Relaxed structures: Fm-3m CaF2(110) on Pm-3m SrMnO3(110)

2 cells of CaF2(110) on 1 of SrMnO3(110), with [001] along [1-10]; the film is strained by −1.3% and −1.3% in the plane and +1.2% along its normal. The learned potential PET-MAD placed the film on the substrate, for up to three pairs of terminations. DFT then relaxed up to 6 Å on each side of the interface, with the rest of the substrate held and the rest of the film rigid, and the same atoms of each slab alone.

The interface (20 Ca, 40 F, 18 Mn, 54 O and 18 Sr atoms), relaxed in r2SCAN+rVV10:
150
Lattice="5.358 0 0 0 7.5774 0 0 0 57.6" pbc="T T F"
O 4.061 3.787 7.177
O 4.062 7.577 7.177
Sr 2.812 1.896 8.143
Sr 2.813 5.684 8.141
O 0.251 1.893 8.343
O 0.25 5.68 8.341
Mn 5.282 0.001 8.417
Mn 5.282 3.79 8.417
O 1.516 3.788 9.463
O 1.517 7.576 9.461
O 4.161 -0.001 9.855
O 4.161 3.789 9.855
Mn 2.702 0 11.004
Sr 0.047 1.895 11.041
O 2.689 1.894 11.003
Mn 2.701 3.789 11.003
Sr 0.048 5.682 11.041
O 2.688 5.683 11.005
O 1.307 0 12.296
O 1.307 3.788 12.296
O 3.979 0.001 12.424
O 3.979 3.789 12.424
Mn 0 0 13.707
O 0 1.894 13.707
Sr 2.679 1.894 13.707
Mn 0 3.789 13.707
O 0 5.683 13.707
Sr 2.679 5.683 13.707
O 1.339 0 15.047
O 4.019 0 15.047
O 1.339 3.789 15.047
O 4.019 3.789 15.047
Mn 2.679 0 16.386
Sr 0 1.894 16.386
O 2.679 1.894 16.386
Mn 2.679 3.789 16.386
Sr 0 5.683 16.386
O 2.679 5.683 16.386
O 1.339 0 17.726
O 4.019 0 17.726
O 1.339 3.789 17.726
O 4.019 3.789 17.726
Mn 0 0 19.065
O 0 1.894 19.065
Sr 2.679 1.894 19.065
Mn 0 3.789 19.065
O 0 5.683 19.065
Sr 2.679 5.683 19.065
O 1.339 0 20.405
O 4.019 0 20.405
O 1.339 3.789 20.405
O 4.019 3.789 20.405
Mn 2.679 0 21.744
Sr 0 1.894 21.744
O 2.679 1.894 21.744
Mn 2.679 3.789 21.744
Sr 0 5.683 21.744
O 2.679 5.683 21.744
O 1.339 0 23.084
O 4.019 0 23.084
O 1.339 3.789 23.084
O 4.019 3.789 23.084
Mn 0 0 24.423
O 0 1.894 24.423
Sr 2.679 1.894 24.423
Mn 0 3.789 24.423
O 0 5.683 24.423
Sr 2.679 5.683 24.423
O 3.987 0.003 25.689
O 3.987 3.786 25.689
O 1.313 0.001 25.855
O 1.313 3.788 25.855
Sr 0.062 1.895 27.031
Sr 0.065 5.683 27.033
O 2.718 1.895 27.103
Mn 2.711 3.79 27.148
O 2.723 5.683 27.09
Mn 2.711 7.577 27.148
O 4.279 0 28.192
O 4.279 3.789 28.193
O 1.662 3.797 28.702
O 1.662 7.57 28.702
Mn 5.304 0 29.592
Mn 5.304 3.79 29.592
O 0.147 1.895 29.699
O 0.139 5.683 29.709
Sr 2.723 1.895 30.289
Sr 2.725 5.684 30.311
O 4.121 0.005 30.893
O 4.121 3.785 30.893
F 1.176 1.898 32.599
F 1.175 5.686 32.602
Ca 5.072 0.004 32.967
F 3.824 1.897 32.99
Ca 5.072 3.791 32.967
F 3.82 5.686 32.982
F 1.092 0.004 34.782
Ca 2.438 1.898 34.775
F 1.092 3.792 34.782
Ca 2.438 5.686 34.775
F 3.771 0.002 34.876
F 3.771 3.794 34.876
F 1.11 1.898 36.736
F 1.11 5.687 36.736
Ca 5.116 0.004 36.769
F 3.768 1.898 36.761
Ca 5.116 3.792 36.769
F 3.769 5.687 36.762
F 1.09 0.003 38.688
F 3.792 0.004 38.688
Ca 2.441 1.899 38.688
F 1.09 3.792 38.688
F 3.792 3.793 38.688
Ca 2.441 5.688 38.688
Ca 5.12 0.004 40.631
F 1.113 1.898 40.63
F 3.769 1.898 40.63
Ca 5.12 3.793 40.631
F 1.113 5.687 40.63
F 3.769 5.686 40.63
F 1.09 0.003 42.572
F 3.792 0.004 42.572
Ca 2.441 1.899 42.573
F 1.09 3.792 42.572
F 3.792 3.793 42.572
Ca 2.441 5.688 42.573
Ca 5.12 0.004 44.515
F 1.113 1.898 44.515
F 3.769 1.898 44.515
Ca 5.12 3.793 44.515
F 1.113 5.687 44.515
F 3.769 5.686 44.515
Ca 2.442 1.898 46.436
Ca 2.442 5.687 46.436
F 1.09 0.002 46.468
F 3.796 0.003 46.467
F 1.09 3.791 46.468
F 3.796 3.791 46.467
F 1.104 1.895 48.378
F 3.775 1.896 48.376
F 1.104 5.684 48.378
F 3.775 5.684 48.376
Ca 5.12 0.001 48.475
Ca 5.12 3.79 48.475
Ca 2.441 1.895 50.178
Ca 2.441 5.683 50.178
F 1.154 0 50.363
F 3.729 0.001 50.359
F 1.154 3.788 50.363
F 3.729 3.789 50.359

The strained slab of Fm-3m CaF2(110) alone (20 Ca and 40 F atoms), relaxed in r2SCAN+rVV10:
60
Lattice="5.358 0 0 0 7.5774 0 0 0 30.72" pbc="T T F"
F 1.062 1.9 6.623
F 3.837 1.899 6.623
F 1.062 5.688 6.623
F 3.837 5.688 6.623
Ca 5.129 0.005 6.788
Ca 5.129 3.794 6.788
Ca 2.45 1.9 8.5
Ca 2.45 5.689 8.5
F 1.106 0.006 8.595
F 3.793 0.006 8.595
F 1.106 3.794 8.595
F 3.793 3.794 8.595
Ca 5.128 0.006 10.533
F 1.12 1.901 10.502
F 3.777 1.901 10.502
Ca 5.128 3.795 10.533
F 1.12 5.689 10.502
F 3.777 5.689 10.502
F 1.097 0.007 12.447
F 3.798 0.007 12.447
Ca 2.448 1.902 12.447
F 1.097 3.795 12.447
F 3.798 3.796 12.447
Ca 2.448 5.691 12.447
Ca 5.127 0.008 14.389
F 1.119 1.902 14.389
F 3.776 1.901 14.389
Ca 5.127 3.796 14.389
F 1.119 5.69 14.389
F 3.776 5.69 14.389
F 1.097 0.007 16.331
F 3.798 0.007 16.331
Ca 2.448 1.902 16.332
F 1.097 3.795 16.331
F 3.798 3.796 16.331
Ca 2.448 5.691 16.332
Ca 5.127 0.008 18.274
F 1.119 1.902 18.273
F 3.776 1.901 18.274
Ca 5.127 3.796 18.274
F 1.119 5.69 18.273
F 3.776 5.69 18.274
F 1.097 0.006 20.227
F 3.803 0.006 20.226
Ca 2.449 1.901 20.195
F 1.097 3.794 20.227
F 3.803 3.794 20.226
Ca 2.449 5.69 20.195
F 1.111 1.898 22.137
F 3.782 1.899 22.135
F 1.111 5.687 22.137
F 3.782 5.688 22.135
Ca 5.126 0.004 22.235
Ca 5.126 3.793 22.235
Ca 2.448 1.898 23.937
Ca 2.448 5.686 23.937
F 1.161 0.003 24.122
F 3.736 0.004 24.118
F 1.161 3.791 24.122
F 3.736 3.793 24.118
